Relaxed structures from a DFT study of a 4-layer stack of GaS in AbbA BccB CaaC AbbA stacking; sites lettered from the bottom, anions in capitals

They can include metastable forms, forms that only their symmetry keeps from distorting, and reference structures, such as a clean host or a free molecule. Many lattices were held, and may come from another functional.

A free-standing sheet (8 Ga and 8 S atoms), relaxed in r2SCAN+rVV10:
16
Lattice="3.0972 -1.7882 0 3.0972 1.7882 0 0 0 42" pbc="T T F"
S 0 0 7.049
Ga 2.065 0 8.126
Ga 2.065 0 10.563
S 0 0 11.639
S 2.065 0 14.823
Ga 4.13 0 15.898
Ga 4.13 0 18.335
S 2.065 0 19.411
S 4.13 0 22.589
Ga 0 0 23.664
Ga 0 0 26.101
S 4.13 0 27.177
S 0 0 30.362
Ga 2.065 0 31.437
Ga 2.065 0 33.874
S 0 0 34.951

A free-standing sheet (8 Ga and 8 S atoms), relaxed in rev-vdW-DF2:
16
Lattice="3.1181 -1.8002 0 3.1181 1.8002 0 0 0 43" pbc="T T F"
S 0 0 7.523
Ga 2.079 0 8.616
Ga 2.079 0 11.07
S 0 0 12.164
S 2.079 0 15.299
Ga 4.157 0 16.393
Ga 4.157 0 18.847
S 2.079 0 19.94
S 4.157 0 23.061
Ga 0 0 24.154
Ga 0 0 26.608
S 4.157 0 27.702
S 0 0 30.835
Ga 2.079 0 31.929
Ga 2.079 0 34.383
S 0 0 35.476

A free-standing sheet (8 Ga and 8 S atoms), relaxed in optB86b-vdW:
16
Lattice="3.1107 -1.796 0 3.1107 1.796 0 0 0 43" pbc="T T F"
S 0 0 7.547
Ga 2.074 0 8.643
Ga 2.074 0 11.091
S 0 0 12.187
S 2.074 0 15.304
Ga 4.148 0 16.399
Ga 4.148 0 18.848
S 2.074 0 19.944
S 4.148 0 23.057
Ga 0 0 24.152
Ga 0 0 26.601
S 4.148 0 27.697
S 0 0 30.812
Ga 2.074 0 31.908
Ga 2.074 0 34.357
S 0 0 35.453

A free-standing sheet (8 Ga and 8 S atoms), relaxed in LDA:
16
Lattice="3.059 -1.7661 0 3.059 1.7661 0 0 0 42" pbc="T T F"
S 0 0 7.323
Ga 2.039 0 8.406
Ga 2.039 0 10.816
S 0 0 11.899
S 2.039 0 14.916
Ga 4.079 0 15.999
Ga 4.079 0 18.41
S 2.039 0 19.493
S 4.079 0 22.507
Ga 0 0 23.59
Ga 0 0 26
S 4.079 0 27.084
S 0 0 30.101
Ga 2.039 0 31.184
Ga 2.039 0 33.594
S 0 0 34.677
